Relaxed structures from a DFT study of these cases:
- Ni on Si's site in CoSi (P213)
- Ni on Co's site in CoSi (P213)

They can include metastable forms and reference structures, such as a clean host or a free molecule. Learned potentials proposed many of the starting structures, and made any amorphous part.

A periodic cell (Co107NiSi108), relaxed in r2SCAN:
216
Lattice="13.1487 0 0 0 13.1487 0 0 0 13.1487" pbc="T T T"
Ni 0.649 0.649 0.649
Co 5.026 0.641 0.635
Co 9.402 0.641 0.635
Co 0.635 5.026 0.641
Co 5.022 5.023 0.638
Co 9.405 5.021 0.638
Co 0.635 9.402 0.641
Co 5.021 9.405 0.638
Co 9.403 9.404 0.638
Si 1.522 2.91 0.688
Si 5.893 2.88 0.685
Si 10.275 2.877 0.682
Si 1.506 7.261 0.686
Si 5.89 7.261 0.685
Si 10.272 7.26 0.685
Si 1.507 11.618 0.684
Si 5.889 11.642 0.684
Si 10.268 11.642 0.682
Si 2.91 0.688 1.522
Si 7.261 0.686 1.506
Si 11.618 0.684 1.507
Si 2.88 5.074 1.51
Si 7.261 5.069 1.506
Si 11.642 5.07 1.506
Si 2.878 9.449 1.506
Si 7.259 9.451 1.506
Si 11.641 9.452 1.507
Co 12.514 11.606 1.543
Co 3.748 2.836 1.553
Co 8.129 2.831 1.552
Co 12.527 2.814 1.552
Co 3.745 7.215 1.553
Co 8.128 7.213 1.553
Co 12.51 7.213 1.553
Co 3.743 11.596 1.552
Co 8.126 11.596 1.552
Co 1.553 3.748 2.836
Co 5.937 3.745 2.83
Co 10.324 3.743 2.826
Co 1.552 8.129 2.831
Co 5.936 8.128 2.83
Co 10.319 8.127 2.83
Co 1.552 12.527 2.814
Co 5.935 12.511 2.828
Co 10.315 12.506 2.831
Si 0.688 1.522 2.91
Si 5.074 1.51 2.88
Si 9.449 1.506 2.878
Si 0.685 5.893 2.88
Si 5.07 5.891 2.878
Si 9.451 5.888 2.877
Si 0.682 10.275 2.877
Si 5.068 10.272 2.876
Si 9.45 10.27 2.876
Co 2.836 1.553 3.748
Co 7.215 1.553 3.745
Co 11.596 1.552 3.743
Si 3.7 3.7 3.7
Si 8.081 3.698 3.697
Si 12.461 3.7 3.699
Co 2.83 5.937 3.745
Co 7.213 5.936 3.745
Co 11.595 5.936 3.744
Si 3.697 8.081 3.698
Si 8.08 8.08 3.698
Si 12.462 8.081 3.698
Co 2.826 10.324 3.743
Co 7.212 10.319 3.744
Co 11.596 10.321 3.742
Si 3.699 12.461 3.7
Si 8.079 12.462 3.698
Si 12.464 12.464 3.695
Co 0.641 0.635 5.026
Co 5.023 0.638 5.022
Co 9.405 0.638 5.021
Co 0.638 5.022 5.023
Co 5.022 5.022 5.022
Co 9.405 5.02 5.02
Co 0.638 9.405 5.021
Co 5.02 9.405 5.02
Co 9.405 9.404 5.02
Si 1.51 2.88 5.074
Si 5.891 2.878 5.07
Si 10.272 2.876 5.068
Si 1.506 7.261 5.069
Si 5.889 7.26 5.069
Si 10.272 7.259 5.068
Si 1.506 11.642 5.07
Si 5.889 11.642 5.069
Si 10.271 11.642 5.069
Si 2.88 0.685 5.893
Si 7.261 0.685 5.89
Si 11.642 0.684 5.889
Co 3.745 2.83 5.937
Co 8.128 2.83 5.936
Co 12.511 2.828 5.935
Si 2.878 5.07 5.891
Si 7.26 5.069 5.889
Si 11.642 5.069 5.889
Co 3.745 7.213 5.936
Co 8.128 7.213 5.936
Co 12.51 7.213 5.936
Si 2.877 9.451 5.888
Si 7.26 9.451 5.889
Si 11.642 9.451 5.888
Co 3.744 11.595 5.936
Co 8.127 11.595 5.936
Co 12.51 11.595 5.934
Co 1.553 3.745 7.215
Co 5.936 3.745 7.213
Co 10.319 3.744 7.212
Co 1.553 8.128 7.213
Co 5.936 8.128 7.213
Co 10.319 8.127 7.212
Co 1.553 12.51 7.213
Co 5.936 12.51 7.213
Co 10.318 12.51 7.212
Si 0.686 1.506 7.261
Si 5.069 1.506 7.261
Si 9.451 1.506 7.259
Si 0.685 5.89 7.261
Si 5.069 5.889 7.26
Si 9.451 5.889 7.26
Si 0.685 10.272 7.26
Si 5.068 10.272 7.259
Si 9.451 10.271 7.259
Co 2.831 1.552 8.129
Co 7.213 1.553 8.128
Co 11.596 1.552 8.126
Si 3.698 3.697 8.081
Si 8.08 3.698 8.08
Si 12.462 3.698 8.079
Co 2.83 5.936 8.128
Co 7.213 5.936 8.128
Co 11.595 5.936 8.127
Si 3.698 8.08 8.08
Si 8.08 8.08 8.08
Si 12.463 8.08 8.08
Co 2.83 10.319 8.127
Co 7.212 10.319 8.127
Co 11.595 10.319 8.127
Si 3.698 12.462 8.081
Si 8.08 12.463 8.08
Si 12.463 12.462 8.078
Co 0.641 0.635 9.402
Co 5.021 0.638 9.405
Co 9.404 0.638 9.403
Si 1.506 2.878 9.449
Si 10.27 2.876 9.45
Co 0.638 5.021 9.405
Co 5.02 5.02 9.405
Co 9.404 5.02 9.405
Co 0.638 9.403 9.404
Co 5.02 9.405 9.404
Co 9.404 9.404 9.404
Si 10.271 11.642 9.45
Si 5.888 2.877 9.451
Si 1.506 7.259 9.451
Si 5.889 7.26 9.451
Si 10.271 7.259 9.451
Si 1.507 11.641 9.452
Si 5.888 11.642 9.451
Si 2.877 0.682 10.275
Si 7.26 0.685 10.272
Si 11.642 0.682 10.268
Co 3.743 2.826 10.324
Co 8.127 2.83 10.319
Co 12.506 2.831 10.315
Si 2.876 5.068 10.272
Si 7.259 5.068 10.272
Si 11.642 5.069 10.271
Co 3.744 7.212 10.319
Co 8.127 7.212 10.319
Co 12.51 7.212 10.318
Si 2.876 9.45 10.27
Si 11.642 9.45 10.271
Si 7.259 9.451 10.271
Co 3.742 11.596 10.321
Co 8.127 11.595 10.319
Co 12.512 11.593 10.318
Si 0.684 1.507 11.618
Si 5.07 1.506 11.642
Si 9.452 1.507 11.641
Co 1.552 3.743 11.596
Co 5.936 3.744 11.595
Co 10.321 3.742 11.596
Si 0.684 5.889 11.642
Si 5.069 5.889 11.642
Si 9.451 5.888 11.642
Co 1.552 8.126 11.596
Co 5.936 8.127 11.595
Co 10.319 8.127 11.595
Si 0.682 10.268 11.642
Si 5.069 10.271 11.642
Si 9.45 10.271 11.642
Co 1.543 12.514 11.606
Co 5.934 12.51 11.595
Co 10.318 12.512 11.593
Co 11.606 1.543 12.514
Co 2.814 1.552 12.527
Co 7.213 1.553 12.51
Si 3.7 3.699 12.461
Si 8.081 3.698 12.462
Si 12.464 3.695 12.464
Co 2.828 5.935 12.511
Co 7.213 5.936 12.51
Co 11.595 5.934 12.51
Si 3.698 8.079 12.462
Si 8.08 8.08 12.463
Si 12.462 8.078 12.463
Co 2.831 10.315 12.506
Co 7.212 10.318 12.51
Co 11.593 10.318 12.512
Si 3.695 12.464 12.464
Si 8.078 12.463 12.462
Si 12.459 12.459 12.459

A periodic cell (Co108NiSi107, net moment 3.1 μB), relaxed in r2SCAN:
216
Lattice="13.1487 0 0 0 13.1487 0 0 0 13.1487" pbc="T T T"
Co 0.625 0.625 0.625
Co 5.013 0.635 0.627
Co 9.393 0.64 0.637
Co 0.627 5.013 0.635
Co 5.025 5.012 0.639
Co 9.403 5.021 0.635
Co 0.637 9.393 0.64
Co 5.019 9.395 0.642
Co 9.401 9.405 0.639
Si 1.496 2.869 0.672
Si 5.885 2.867 0.676
Si 10.27 2.878 0.681
Si 1.508 7.241 0.692
Si 5.886 7.249 0.699
Si 10.272 7.261 0.684
Si 1.501 11.635 0.68
Si 5.885 11.647 0.692
Si 10.266 11.643 0.685
Si 2.869 0.672 1.496
Si 7.241 0.692 1.508
Si 11.635 0.68 1.501
Co 3.722 2.798 1.465
Co 12.495 2.819 1.536
Si 7.269 5.09 1.5
Si 11.639 5.067 1.503
Si 2.88 9.449 1.507
Si 7.256 9.453 1.51
Si 11.641 9.451 1.506
Co 8.132 2.817 1.557
Si 2.91 5.006 1.585
Co 3.75 7.193 1.574
Co 8.132 7.221 1.555
Co 12.506 7.214 1.553
Co 3.743 11.588 1.551
Co 8.121 11.6 1.557
Co 12.505 11.591 1.551
Co 1.465 3.722 2.798
Co 6.019 3.748 2.787
Co 10.319 3.748 2.829
Co 1.557 8.132 2.817
Co 5.934 8.126 2.829
Co 10.317 8.133 2.829
Co 1.536 12.495 2.819
Co 5.92 12.538 2.834
Co 10.311 12.512 2.828
Si 0.672 1.496 2.869
Si 9.449 1.507 2.88
Si 5.006 1.585 2.91
Si 5.024 5.807 2.922
Si 0.676 5.885 2.867
Si 9.451 5.892 2.879
Si 0.681 10.27 2.878
Si 5.07 10.275 2.879
Si 9.446 10.275 2.878
Co 2.798 1.465 3.722
Co 11.588 1.551 3.743
Ni 3.708 3.708 3.708
Si 8.095 3.701 3.709
Si 12.458 3.694 3.693
Co 7.223 5.946 3.741
Co 11.591 5.941 3.744
Co 2.787 6.019 3.748
Si 3.709 8.095 3.701
Si 8.077 8.085 3.7
Si 12.46 8.081 3.698
Co 2.829 10.319 3.748
Co 7.209 10.326 3.746
Co 11.59 10.32 3.746
Si 3.693 12.458 3.694
Si 8.066 12.474 3.697
Si 12.455 12.461 3.696
Co 7.193 1.574 3.75
Co 0.635 0.627 5.013
Co 5.012 0.639 5.025
Co 9.395 0.642 5.019
Si 1.585 2.91 5.006
Si 5.807 2.922 5.024
Co 0.639 5.025 5.012
Co 9.41 5.026 5.028
Co 0.635 9.403 5.021
Co 5.028 9.41 5.026
Co 9.403 9.408 5.021
Si 10.275 2.879 5.07
Co 5.099 5.099 5.099
Si 1.5 7.269 5.09
Si 5.9 7.268 5.08
Si 10.274 7.265 5.069
Si 1.503 11.639 5.067
Si 10.267 11.647 5.068
Si 5.886 11.65 5.068
Si 2.922 5.024 5.807
Si 2.867 0.676 5.885
Si 7.249 0.699 5.886
Si 11.647 0.692 5.885
Co 8.126 2.829 5.934
Co 12.538 2.834 5.92
Si 7.268 5.08 5.9
Si 11.65 5.068 5.886
Co 3.741 7.223 5.946
Co 8.14 7.222 5.943
Co 12.509 7.214 5.94
Si 2.879 9.451 5.892
Si 7.262 9.458 5.891
Si 11.641 9.454 5.889
Co 3.744 11.591 5.941
Co 8.126 11.601 5.938
Co 12.507 11.594 5.936
Co 3.748 2.787 6.019
Si 0.692 1.508 7.241
Co 5.946 3.741 7.223
Co 10.326 3.746 7.209
Co 1.574 3.75 7.193
Si 0.699 5.886 7.249
Co 1.555 8.132 7.221
Co 5.943 8.14 7.222
Co 10.324 8.133 7.216
Co 1.553 12.506 7.214
Co 5.94 12.509 7.214
Co 10.321 12.516 7.209
Si 5.09 1.5 7.269
Si 9.453 1.51 7.256
Si 5.08 5.9 7.268
Si 9.458 5.891 7.262
Si 0.684 10.272 7.261
Si 5.069 10.274 7.265
Si 9.452 10.276 7.26
Co 2.817 1.557 8.132
Co 7.221 1.555 8.132
Co 11.6 1.557 8.121
Si 3.701 3.709 8.095
Si 8.085 3.7 8.077
Si 12.474 3.697 8.066
Co 2.829 5.934 8.126
Co 7.222 5.943 8.14
Co 11.601 5.938 8.126
Si 3.7 8.077 8.085
Si 8.085 8.085 8.085
Si 12.466 8.079 8.083
Co 2.829 10.317 8.133
Co 7.216 10.324 8.133
Co 11.595 10.321 8.129
Si 3.698 12.46 8.081
Si 8.083 12.466 8.079
Si 12.462 12.465 8.076
Co 0.64 0.637 9.393
Co 5.021 0.635 9.403
Co 9.405 0.639 9.401
Si 1.507 2.88 9.449
Si 10.275 2.878 9.446
Co 0.642 5.019 9.395
Co 5.026 5.028 9.41
Co 9.408 5.021 9.403
Co 0.639 9.401 9.405
Co 5.021 9.403 9.408
Co 9.406 9.406 9.406
Si 5.892 2.879 9.451
Si 1.51 7.256 9.453
Si 5.891 7.262 9.458
Si 10.276 7.26 9.452
Si 1.506 11.641 9.451
Si 5.889 11.641 9.454
Si 10.272 11.644 9.45
Si 2.878 0.681 10.27
Si 7.261 0.684 10.272
Si 11.643 0.685 10.266
Co 3.748 2.829 10.319
Co 8.133 2.829 10.317
Co 12.512 2.828 10.311
Si 2.879 5.07 10.275
Si 7.265 5.069 10.274
Si 11.647 5.068 10.267
Co 3.746 7.209 10.326
Co 8.133 7.216 10.324
Co 12.516 7.209 10.321
Si 2.878 9.446 10.275
Si 7.26 9.452 10.276
Si 11.644 9.45 10.272
Co 3.746 11.59 10.32
Co 8.129 11.595 10.321
Co 12.511 11.594 10.316
Si 0.68 1.501 11.635
Si 5.067 1.503 11.639
Si 9.451 1.506 11.641
Co 1.551 3.743 11.588
Co 5.941 3.744 11.591
Co 10.32 3.746 11.59
Si 0.692 5.885 11.647
Si 9.454 5.889 11.641
Co 1.557 8.121 11.6
Co 5.938 8.126 11.601
Co 10.321 8.129 11.595
Si 0.685 10.266 11.643
Si 5.068 10.267 11.647
Si 9.45 10.272 11.644
Co 1.551 12.505 11.591
Co 5.936 12.507 11.594
Co 10.316 12.511 11.594
Si 5.068 5.886 11.65
Co 2.819 1.536 12.495
Co 7.214 1.553 12.506
Co 11.591 1.551 12.505
Si 3.694 3.693 12.458
Si 8.081 3.698 12.46
Si 12.461 3.696 12.455
Co 2.834 5.92 12.538
Co 7.214 5.94 12.509
Co 11.594 5.936 12.507
Si 3.697 8.066 12.474
Si 8.079 8.083 12.466
Si 12.465 8.076 12.462
Co 2.828 10.311 12.512
Co 7.209 10.321 12.516
Co 11.594 10.316 12.511
Si 3.696 12.455 12.461
Si 8.076 12.462 12.465
Si 12.458 12.458 12.458
